Relaxed surfaces of KW2Sc3Ta2O16 (P2/c)

Miller indices refer to the conventional cell with roughly a = 20.8 Å, b = 5.7 Å, c = 5.1 Å, beta = 91.3°. A slab's termination, or an adsorbate's site, needn't be the most stable one. Unless it was free, the lattice is the bulk crystal's, which may come from another functional.

A (010) slab (4 K, 64 O, 12 Sc, 8 Ta and 8 W atoms), relaxed in r2SCAN with the first 48 atoms held:
96
Lattice="5.0886 0 0 0.572 20.4216 0 0 0 25.7098" pbc="T T F"
O 4.986 2.05 10.464
O 3.219 18.372 10.464
O 4.961 6.773 10.596
O 3.135 8.858 10.598
O 5.069 11.563 10.598
O 3.244 13.649 10.596
O 2.982 4.099 10.664
O 5.223 16.322 10.664
W 1.418 2.981 11.027
Ta 1.507 7.813 11.006
Ta 1.609 12.609 11.006
W 1.698 17.441 11.027
K 3.816 0 11.581
Sc 3.994 5.421 11.829
Sc 4.102 10.211 11.841
Sc 4.21 15.001 11.829
O 0.656 4.277 12.123
O 2.46 16.145 12.123
O 1.973 1.824 12.176
O 2.266 6.548 12.19
O 0.744 9.079 12.185
O 2.373 11.343 12.185
O 0.85 13.874 12.19
O 1.143 18.598 12.176
O 4.518 1.824 13.534
O 4.81 6.548 13.52
O 3.288 9.079 13.525
O 4.917 11.343 13.525
O 3.395 13.874 13.52
O 3.687 18.598 13.534
O 3.2 4.277 13.587
O 5.005 16.145 13.587
Sc 1.45 5.421 13.88
Sc 1.558 10.211 13.868
Sc 1.666 15.001 13.88
K 1.272 0 14.128
W 3.962 2.981 14.683
Ta 4.051 7.813 14.703
Ta 4.153 12.609 14.703
W 4.242 17.441 14.683
O 0.438 4.099 15.046
O 2.679 16.322 15.046
O 2.417 6.773 15.114
O 0.591 8.858 15.112
O 2.525 11.563 15.112
O 0.699 13.649 15.114
O 2.441 2.05 15.245
O 0.675 18.372 15.245
O 4.513 1.927 7.697
O 3.692 18.495 7.697
O 4.977 6.695 7.763
O 3.089 8.989 7.782
O 5.116 11.432 7.782
O 3.228 13.727 7.763
O 2.983 4.227 7.902
O 5.221 16.195 7.902
K 1.272 0 8.106
Sc 1.558 10.211 8.345
Sc 1.382 5.456 8.355
Sc 1.734 14.966 8.355
W 3.886 2.996 8.901
Ta 4.034 7.834 8.892
Ta 4.171 12.587 8.892
W 4.319 17.426 8.901
O 0.359 4.123 9.303
O 2.758 16.299 9.303
O 2.438 6.761 9.394
O 0.55 8.894 9.398
O 2.567 11.528 9.398
O 0.679 13.661 9.394
O 2.418 2.009 9.49
O 0.698 18.413 9.49
O 4.962 2.009 16.219
O 3.243 18.413 16.219
O 4.982 6.761 16.316
O 3.094 8.894 16.311
O 5.111 11.528 16.311
O 3.223 13.661 16.316
O 2.903 4.123 16.407
O 5.302 16.299 16.407
W 1.341 2.996 16.809
Ta 1.489 7.834 16.817
Ta 1.627 12.587 16.817
W 1.775 17.426 16.809
Sc 3.927 5.456 17.355
Sc 4.102 10.211 17.365
Sc 4.278 14.966 17.355
K 3.816 0 17.604
O 0.439 4.227 17.808
O 2.677 16.195 17.808
O 2.433 6.695 17.947
O 0.545 8.989 17.928
O 2.571 11.432 17.928
O 0.684 13.727 17.947
O 1.968 1.927 18.012
O 1.148 18.495 18.012

A (100) slab (4 K, 64 O, 12 Sc, 8 Ta and 8 W atoms), relaxed in r2SCAN with the first 50 atoms held:
96
Lattice="5.0886 0 0 0 5.7396 0 0 0 56.4032" pbc="T T F"
Sc 0.986 1.013 17.991
Sc 3.53 4.726 17.991
O 2.716 0.67 19.123
O 0.172 5.07 19.123
O 0.019 2.257 19.343
O 2.563 3.482 19.343
Ta 3.479 1.848 20.389
Ta 0.935 3.891 20.389
O 1.845 2.259 21.429
O 4.389 3.481 21.429
O 4.238 0.665 21.654
O 1.694 5.075 21.654
Sc 0.878 1.025 22.781
Sc 3.423 4.714 22.781
O 2.628 0.732 23.925
O 0.084 5.007 23.925
O 4.954 2.191 24.102
O 2.41 3.549 24.102
W 3.39 1.828 25.221
W 0.846 3.912 25.221
O 1.87 2.391 26.152
O 4.414 3.349 26.152
O 3.946 0.679 26.378
O 1.402 5.06 26.378
K 0.7 1.273 28.202
K 3.244 4.466 28.202
O 2.543 0.679 30.025
O 5.087 5.06 30.025
O 4.619 2.391 30.251
O 2.075 3.349 30.251
W 3.098 1.828 31.182
W 0.554 3.912 31.182
O 1.535 2.191 32.301
O 4.079 3.549 32.301
O 3.861 0.732 32.478
O 1.316 5.007 32.478
Sc 0.522 1.025 33.623
Sc 3.066 4.714 33.623
O 2.251 0.665 34.749
O 4.795 5.075 34.749
O 4.644 2.259 34.974
O 2.1 3.481 34.974
Ta 3.01 1.848 36.014
Ta 0.465 3.891 36.014
O 1.381 2.257 37.06
O 3.925 3.482 37.06
O 3.773 0.67 37.28
O 1.229 5.07 37.28
Sc 0.414 1.013 38.412
Sc 2.958 4.726 38.412
K 1.274 1.163 8.089
O 3.154 0.694 9.618
O 0.541 5.031 9.569
O 2.642 3.342 9.806
O 0.132 2.37 9.866
W 1.136 3.917 10.737
W 3.677 1.849 10.79
O 2.115 2.207 11.897
O 4.645 3.558 11.868
O 1.887 5.019 12.038
O 4.43 0.739 12.077
Sc 1.097 1.023 13.207
Sc 3.636 4.713 13.195
O 2.822 0.662 14.332
O 0.278 5.072 14.324
O 0.127 2.258 14.554
O 2.672 3.481 14.553
Ta 3.581 1.849 15.594
Ta 1.038 3.892 15.592
O 1.953 2.258 16.639
O 4.498 3.483 16.638
O 4.345 0.67 16.859
O 1.8 5.07 16.859
O 2.144 0.669 39.544
O 4.688 5.07 39.544
O 4.535 2.257 39.765
O 1.991 3.482 39.764
Ta 2.907 1.848 40.811
Ta 0.363 3.891 40.809
O 3.817 3.481 41.849
O 1.273 2.258 41.851
O 3.666 0.668 42.079
O 1.123 5.078 42.071
Sc 0.308 1.026 43.208
Sc 2.848 4.716 43.196
O 4.603 5.001 44.326
O 2.058 0.72 44.365
O 4.388 2.181 44.535
O 1.83 3.533 44.507
W 0.268 3.89 45.614
W 2.808 1.822 45.666
O 3.813 3.37 46.537
O 1.302 2.398 46.597
O 3.404 0.708 46.834
O 0.791 5.046 46.785
K 2.67 4.577 48.314
